Relaxed structures from a DFT study of an O vacancy near the interface of Al2O3 on GaN(0001)

They can include metastable forms and reference structures, such as a clean host or a free molecule. Learned potentials proposed many of the starting structures, and made any amorphous part.

A periodic cell (Al104Ga150H8N150O157), relaxed in HSE06:
569
Lattice="11.037 11.47 0 -11.92 11.47 0 -0.3313 -0.3754 23.6772" pbc="T T T"
N -3.619 5.498 0.043
N 0.794 10.084 0.035
N -4.057 16.969 0.046
N 0.349 21.561 0.037
N 2.531 4.009 0.057
N -0.525 4.783 0.102
N -3.168 13.926 0.119
N 8.294 13.924 0.121
N 2.083 15.475 0.081
N -0.964 16.257 0.127
N 0.335 1.689 0.194
N 4.741 6.267 0.169
N -4.515 8.559 0.152
N 6.956 8.553 0.152
N -7.573 9.37 0.189
N 3.895 9.361 0.179
N -5.378 11.646 0.238
N 6.093 11.64 0.235
N -0.103 13.157 0.199
N 4.307 17.738 0.169
N 1.68 7.063 0.258
N -1.437 7.831 0.306
N -2.323 10.889 0.287
N 9.15 10.888 0.281
N 1.243 18.536 0.258
N -1.877 19.305 0.294
Ga -8.935 10.634 0.739
Ga 2.542 10.625 0.743
Ga -6.758 12.956 0.676
Ga 4.713 12.953 0.671
Ga -9.762 13.673 0.693
Ga 1.718 13.664 0.704
Ga -4.558 15.208 0.677
Ga 6.91 15.21 0.676
Ga -7.612 15.941 0.749
Ga -1.004 3.013 0.766
Ga 1.221 5.239 0.788
Ga -1.899 5.997 0.798
Ga -4.922 6.753 0.771
Ga 3.475 7.572 0.823
Ga 0.34 8.356 0.84
Ga -5.809 9.832 0.829
Ga 5.659 9.826 0.823
Ga -0.511 11.335 0.8
Ga -1.438 14.481 0.778
Ga 3.868 15.943 0.752
Ga 0.784 16.716 0.803
Ga -2.342 17.476 0.805
Ga -5.369 18.218 0.771
Ga 3.04 19.048 0.819
Ga -0.1 19.831 0.834
Ga -0.958 22.811 0.797
Ga -2.795 9.085 0.891
Ga 8.68 9.083 0.884
Ga -3.616 12.203 0.856
Ga 7.855 12.199 0.856
N 2.114 2.209 2.668
N -0.976 2.977 2.72
N 4.306 4.494 2.712
N 1.228 5.264 2.736
N -4.946 6.791 2.732
N 6.529 6.789 2.732
N -8.938 10.629 2.705
N 2.541 10.624 2.708
N -0.522 11.376 2.742
N 10.953 11.379 2.74
N -6.734 12.917 2.666
N 4.742 12.915 2.663
N 1.673 13.675 2.675
N -1.414 14.447 2.727
N -4.522 15.202 2.677
N 6.954 15.202 2.677
N 3.866 15.965 2.714
N 0.788 16.738 2.745
N -1.863 6.015 2.752
N 3.436 7.565 2.76
N 0.355 8.333 2.774
N -2.754 9.093 2.813
N 8.722 9.094 2.807
N -5.829 9.859 2.764
N 5.645 9.856 2.76
N -3.629 12.165 2.782
N 7.846 12.164 2.781
N -2.306 17.489 2.755
N 2.997 19.038 2.756
N -0.087 19.806 2.769
Ga -8.488 12.413 3.342
Ga 2.991 12.407 3.344
Ga -6.28 14.691 3.334
Ga 5.198 14.688 3.332
Ga 0.355 1.704 3.358
Ga 2.548 3.981 3.361
Ga -0.533 4.752 3.389
Ga -3.635 5.502 3.361
Ga 4.762 6.275 3.361
Ga 1.673 7.043 3.397
Ga -1.419 7.802 3.393
Ga -4.521 8.572 3.407
Ga 6.955 8.571 3.405
Ga -7.61 9.363 3.371
Ga 3.868 9.358 3.376
Ga 0.797 10.113 3.407
Ga -2.296 10.886 3.401
Ga 9.18 10.887 3.398
Ga -5.411 11.66 3.369
Ga 6.065 11.657 3.366
Ga -0.085 13.169 3.361
Ga -3.191 13.959 3.372
Ga 8.288 13.958 3.37
Ga 2.108 15.45 3.361
Ga -0.976 16.225 3.39
Ga -4.079 16.973 3.361
Ga 4.323 17.748 3.358
Ga 1.233 18.519 3.395
Ga -1.861 19.277 3.39
Ga 0.356 21.588 3.401
N 0.352 1.699 5.32
N -2.733 2.473 5.328
N 2.542 3.989 5.321
N -0.53 4.752 5.345
N -3.623 5.52 5.314
N 4.76 6.292 5.316
N 1.667 7.042 5.347
N -1.412 7.806 5.346
N -4.509 8.59 5.349
N 6.968 8.589 5.348
N -7.611 9.361 5.322
N 3.868 9.357 5.327
N -2.289 10.882 5.348
N 9.189 10.884 5.345
N -5.4 11.655 5.318
N 6.078 11.653 5.316
N -8.495 12.412 5.303
N 2.984 12.406 5.304
N -0.091 13.164 5.319
N -3.177 13.944 5.327
N -6.276 14.699 5.295
N 5.203 14.696 5.293
N 2.101 15.456 5.32
N -0.974 16.222 5.342
N -4.069 16.99 5.313
N 4.32 17.763 5.312
N 1.226 18.516 5.343
N -1.853 19.281 5.34
N 0.346 21.58 5.345
N 0.788 10.106 5.351
Ga -4.07 3.74 5.947
Ga 4.314 4.503 5.934
Ga -4.944 6.797 5.95
Ga -6.732 12.922 5.949
Ga 4.746 12.919 5.948
Ga 3.875 15.973 5.926
Ga -0.083 -0.08 5.991
Ga 2.108 2.209 5.98
Ga -0.964 2.969 5.985
Ga 1.229 5.263 5.999
Ga -1.861 6.023 5.976
Ga 6.531 6.796 5.953
Ga -8.043 7.571 5.953
Ga 3.434 7.567 5.961
Ga 0.349 8.32 5.995
Ga -2.728 9.092 5.975
Ga 8.749 9.094 5.972
Ga -5.842 9.872 5.957
Ga 5.635 9.871 5.96
Ga -8.931 10.634 5.975
Ga 2.548 10.63 5.98
Ga -0.524 11.387 5.996
Ga -3.627 12.154 5.959
Ga 7.85 12.154 5.959
Ga 1.666 13.673 5.975
Ga -1.408 14.436 5.978
Ga -4.512 15.211 5.951
Ga 0.787 16.734 5.989
Ga -2.306 17.497 5.965
Ga -0.093 19.795 5.988
N 2.103 2.213 7.943
N -4.065 3.744 7.895
N 4.311 4.517 7.879
N -1.86 6.019 7.932
N -4.932 6.815 7.893
N 6.542 6.816 7.898
N -8.048 7.579 7.903
N 3.429 7.575 7.912
N -2.706 9.091 7.925
N -5.843 9.882 7.904
N 5.633 9.884 7.907
N -8.941 10.635 7.924
N 2.537 10.63 7.93
N -11.987 11.38 7.947
N -3.621 12.143 7.909
N 7.855 12.143 7.912
N -6.742 12.926 7.895
N 4.734 12.923 7.894
N 1.659 13.675 7.935
N -1.397 14.426 7.938
N -4.504 15.214 7.899
N 3.872 15.987 7.87
N -2.308 17.496 7.915
N -0.088 19.789 7.942
N -3.149 20.565 7.921
N -0.952 2.964 7.951
N 1.224 5.267 7.973
N 0.353 8.313 7.95
N -0.508 11.378 7.952
N 0.779 16.735 7.96
Ga -2.74 2.46 8.529
Ga -6.705 6.305 8.489
Ga 4.772 6.302 8.504
Ga -4.495 8.618 8.511
Ga 6.984 8.621 8.509
Ga -7.612 9.369 8.542
Ga 3.867 9.364 8.549
Ga -5.402 11.674 8.543
Ga -3.18 13.927 8.534
Ga -6.284 14.712 8.505
Ga 5.194 14.708 8.498
Ga 2.132 15.453 8.544
Ga 0.357 1.674 8.628
Ga 2.573 3.991 8.571
Ga -0.554 4.757 8.61
Ga -3.632 5.529 8.554
Ga 1.682 7.059 8.597
Ga -1.406 7.79 8.593
Ga -10.682 10.089 8.616
Ga 0.795 10.084 8.62
Ga -2.279 10.883 8.572
Ga 9.2 10.885 8.573
Ga 6.072 11.676 8.552
Ga -8.495 12.408 8.584
Ga 2.982 12.405 8.585
Ga -0.088 13.146 8.628
Ga -1.012 16.222 8.578
Ga -4.072 17.001 8.556
Ga 1.24 18.531 8.576
Ga -1.849 19.262 8.583
N -6.689 6.327 10.412
N 4.79 6.324 10.429
N -4.479 8.669 10.442
N 7.003 8.676 10.438
N -6.284 14.734 10.427
N 5.187 14.731 10.421
N -2.74 2.467 10.462
N 2.602 3.997 10.54
N -3.663 5.533 10.514
N -7.621 9.384 10.486
N 3.859 9.378 10.491
N -2.252 10.892 10.518
N 9.228 10.896 10.521
N -5.421 11.716 10.486
N 6.048 11.724 10.501
N -8.519 12.406 10.54
N 2.955 12.403 10.54
N -3.176 13.931 10.468
N 2.16 15.454 10.507
N -4.096 17.006 10.517
N -1.841 19.229 10.538
N 0.355 1.641 10.622
N -0.57 4.756 10.606
N 1.707 7.044 10.582
N -1.402 7.755 10.551
N -10.667 10.027 10.584
N 0.808 10.021 10.588
N -0.092 13.118 10.625
N -1.039 16.22 10.552
N 1.264 18.506 10.561
Ga -4.093 3.721 11.045
Ga -4.524 15.193 11.049
Ga 0.785 16.695 11.005
Ga -1.005 2.924 11.124
Ga 4.392 4.562 11.106
Ga 1.253 5.251 11.102
Ga -4.957 6.876 11.07
Ga 6.527 6.878 11.064
Ga -7.98 7.592 11.089
Ga 3.501 7.589 11.117
Ga -2.697 9.118 11.085
Ga 8.786 9.119 11.085
Ga -5.836 9.925 11.052
Ga 5.643 9.924 11.054
Ga -6.755 12.99 11.145
Ga -1.447 14.407 11.141
Ga 3.938 16.034 11.067
Ga 2.128 2.226 11.209
Ga -8.932 10.627 11.22
Ga 2.545 10.621 11.212
Ga -3.633 12.148 11.159
Ga 7.845 12.152 11.154
Ga 4.705 12.999 11.162
Ga 1.683 13.695 11.213
Ga -1.949 6.021 11.275
Ga 0.345 8.239 11.277
Ga -11.978 11.281 11.297
Ga -0.503 11.285 11.283
Ga -2.38 17.496 11.27
Ga -0.094 19.714 11.253
H -3.597 12.102 12.698
H 7.897 12.134 12.694
O -4.873 7.412 12.829
O 6.633 7.414 12.814
O 0.648 16.52 12.838
O -7.579 7.506 12.89
O 3.897 7.493 12.915
O -2.384 8.994 12.921
O -6.119 9.993 12.872
O 5.357 9.98 12.873
O -7.064 13.354 12.918
O 4.342 13.421 12.926
O -4.598 14.842 12.868
O 6.848 14.828 12.867
O 4.322 16.254 12.914
O -2.803 20.46 12.916
O -1.109 2.965 13.049
O 1.215 5.137 12.968
O -7.141 16.222 12.954
O 1.81 2.492 13.052
O -2.5 6.132 13.12
O -0.232 10.748 13.087
O -8.903 10.864 13.113
O 2.574 10.854 13.103
O 1.377 13.948 13.054
O -1.541 14.489 13.076
O -2.866 17.624 13.136
O -0.663 22.213 13.1
O 0.204 7.875 13.207
O -0.194 19.351 13.169
Al -3.309 7.699 13.656
Al -6.32 14.739 13.741
Al 5.133 14.779 13.737
Al -3.738 19.173 13.653
Al -2.776 2.874 13.85
Al 0.462 3.629 13.751
Al -6.163 8.377 13.801
Al 5.334 8.361 13.8
Al 0.04 15.085 13.788
Al -7.279 10.889 13.918
Al 4.187 10.85 13.924
Al -3.211 14.375 13.894
Al 3.592 17.541 13.925
Al 0.396 17.867 13.942
Al 4.019 6.054 13.98
Al -0.882 9.259 14.042
Al 0.697 6.417 14.12
Al -1.319 20.71 14.067
Al -10.34 11.18 14.33
Al 1.143 11.197 14.307
Al -9.154 13.9 14.563
Al 2.358 13.911 14.55
O -0.474 5.057 14.656
O -3.277 12.791 14.745
O 8.168 12.791 14.739
O 7.023 8.645 14.84
O -0.736 16.723 14.825
O 1.989 17.691 14.763
Al -2.213 5.683 14.893
O -4.492 8.618 14.861
Al -2.583 17.216 14.916
O 5.187 6.9 15.023
O -7.203 9.417 14.967
O 4.271 9.402 14.972
O -6.426 11.947 15.029
O 5.046 11.932 15.006
O -7.785 14.941 15.026
O 3.631 15.104 14.998
O -6.362 6.85 15.053
O -1.864 7.568 15.084
O -2.258 19.107 15.109
O 0.399 0.835 15.175
O -2.625 3.984 15.165
O 0.73 9.685 15.225
O -2.012 10.242 15.234
O 9.47 10.281 15.221
O -0.049 12.288 15.161
O 2.547 12.266 15.247
O -5.241 14.441 15.213
O 6.122 14.435 15.242
O -2.937 15.494 15.186
O 0.275 21.137 15.249
O -8.946 12.264 15.265
O 1.286 3.236 15.362
Al -1.788 11.982 15.367
Al 9.687 12.014 15.357
O 0.871 14.651 15.369
Al -4.917 12.641 15.586
Al 6.539 12.635 15.579
O -4.365 17.416 15.691
O -3.922 5.94 15.788
Al -3.505 9.645 15.943
Al 7.999 9.654 15.934
O 0.921 6.428 15.994
Al -4.969 7.332 16.137
Al 6.554 7.352 16.122
Al 2.681 6.453 16.16
Al -4.07 4.193 16.307
Al -4.458 15.691 16.29
Al -0.035 4.962 16.417
O -4.231 11.094 16.544
O 7.245 11.088 16.538
Al -7.457 12.333 16.511
Al 4.02 12.308 16.493
Al 1.973 17.968 16.514
Al 0.163 13.45 16.636
Al -0.599 16.524 16.625
Al 0.603 1.993 16.659
Al 4.072 9.138 16.658
Al -7.408 9.166 16.655
Al -7.607 15.412 16.732
Al 3.887 15.432 16.732
O -1.191 1.536 16.804
O -8.898 8.228 16.84
O 2.592 8.152 16.807
Al 1.032 9.108 16.842
O -1.609 12.909 16.845
O 0.307 17.95 16.909
Al 0.539 20.598 16.901
O -1.538 5.795 16.954
Al -1.861 7.553 16.972
O -2.179 17.296 16.975
Al -2.282 19.08 17.017
O -3.475 8.292 17.089
O 7.993 8.292 17.082
O -5.784 12.909 17.202
O 5.681 12.879 17.202
O 5.342 8.052 17.345
O 3.365 13.841 17.293
O 3.167 5.21 17.374
O -6.148 8.062 17.351
O -0.623 8.756 17.414
O 3.949 10.737 17.446
O -8.125 13.838 17.358
O -6.02 15.976 17.358
O 5.459 15.965 17.396
O 2.786 16.695 17.422
O -1.142 20.372 17.448
O 0.1 3.62 17.529
O -7.514 10.757 17.458
O -0.476 15.021 17.522
O -2.969 3.839 17.762
O -3.423 15.289 17.78
Al -1.991 2.439 18.047
Al -2.365 13.928 18.034
Al -4.784 11.834 18.067
Al 6.679 11.799 18.059
O -10.495 12.836 18.121
O 1.051 12.866 18.111
O 1.554 9.846 18.446
O -9.926 9.861 18.49
Al -2.385 5.337 18.691
Al -2.857 16.83 18.698
O -3.43 12.641 18.754
O 8.021 12.624 18.754
O -1.807 7.171 18.984
Al 2.859 13.796 18.984
O -2.219 18.698 19.012
Al -6.414 7.681 19.068
Al 5.059 7.669 19.053
Al -1.196 9.289 19.056
Al -8.525 13.82 19.081
Al -1.663 20.757 19.133
O -5.573 10.784 19.24
O 5.881 10.765 19.238
O -0.636 11.007 19.242
Al 1.085 11.445 19.183
Al -10.41 11.453 19.213
Al -6.023 16.116 19.181
Al 5.446 16.108 19.221
Al 2.886 5.346 19.302
O 1.577 6.635 19.326
O -2.784 10.093 19.346
Al 4.061 10.633 19.346
O -1.092 22.474 19.342
Al 0.319 3.445 19.375
O 2.166 3.667 19.388
O -6.835 6.015 19.428
O 4.624 5.999 19.379
O -7.739 8.812 19.424
O 3.716 8.788 19.4
O 8.664 10.111 19.362
Al -7.397 10.649 19.353
Al -0.142 14.936 19.391
O 1.684 15.148 19.353
Al 2.481 16.792 19.378
O -0.949 2.196 19.478
O -0.797 4.92 19.537
O -1.364 13.657 19.509
O -1.221 16.428 19.467
O 1.229 18.116 19.47
Al 1.905 8.432 19.616
O -8.532 12.075 19.603
O 2.935 12.066 19.588
O -3.935 5.188 19.707
Al -2.058 11.955 19.667
Al 9.4 11.958 19.686
O -7.04 14.734 19.706
O 4.357 14.742 19.689
O -4.39 16.682 19.706
Al 1.494 19.92 19.66
Al -0.248 6.655 19.837
Al -0.639 18.135 19.824
O -4.989 8.097 19.942
O 6.476 8.086 19.943
Al -4.36 9.682 19.861
Al 7.095 9.675 19.869
O 0.08 8.497 20.07
O -0.33 19.97 20.094
O -10.342 11.195 21.142
O 1.119 11.171 21.116
O 0.535 3.589 21.307
O 3.013 5.184 21.276
O -7.504 10.623 21.32
O 3.942 10.601 21.306
O 0.09 15.093 21.315
O 2.605 16.599 21.306
O 2.015 8.616 21.441
O -2.59 12.088 21.406
O 8.859 12.097 21.414
O -5.17 13.559 21.376
O 6.277 13.553 21.358
O -9.442 8.658 21.476
O 2.946 13.743 21.545
O -8.502 13.767 21.52
O 5.362 16.244 21.529
O -2.531 3.844 21.594
Al -3.877 5.127 21.648
O -0.7 6.329 21.578
O -4.231 9.755 21.63
O 7.227 9.751 21.636
Al -6.65 14.423 21.588
Al 4.789 14.41 21.565
O -2.958 15.331 21.59
O -6.122 16.261 21.551
O -1.142 17.79 21.565
O -3.462 6.919 21.731
O -6.652 7.644 21.748
O 4.813 7.64 21.739
Al -8.756 11.928 21.672
Al 2.701 11.915 21.669
Al -4.322 16.603 21.659
O -3.906 18.392 21.731
O -1.904 20.731 21.742
Al 2.238 3.661 21.831
O -1.451 9.257 21.764
Al 0.461 9.577 21.76
Al 0.03 21.067 21.765
Al -0.877 4.508 21.875
Al -4.849 8.07 21.891
Al 6.617 8.062 21.893
Al -3.555 13.601 21.91
Al 7.889 13.6 21.914
Al 1.789 15.11 21.868
Al -1.315 15.993 21.92
Al 4.456 5.899 21.984
Al -7.816 9.008 22.011
Al 3.635 8.988 21.999
Al 4.035 17.366 21.984
Al -2.712 10.472 22.146
Al 8.751 10.472 22.14
Al -2.298 18.996 22.146
Al -1.86 7.527 22.162
H -0.017 1.296 22.852
H 1.345 6.719 22.918
H -5.671 11.242 22.897
H 5.802 11.236 22.894
H -0.459 12.763 22.857
H 0.907 18.188 22.917
N -8.825 11.99 23.646
N 2.645 11.978 23.647
N -6.657 14.339 23.658
N 4.811 14.337 23.654
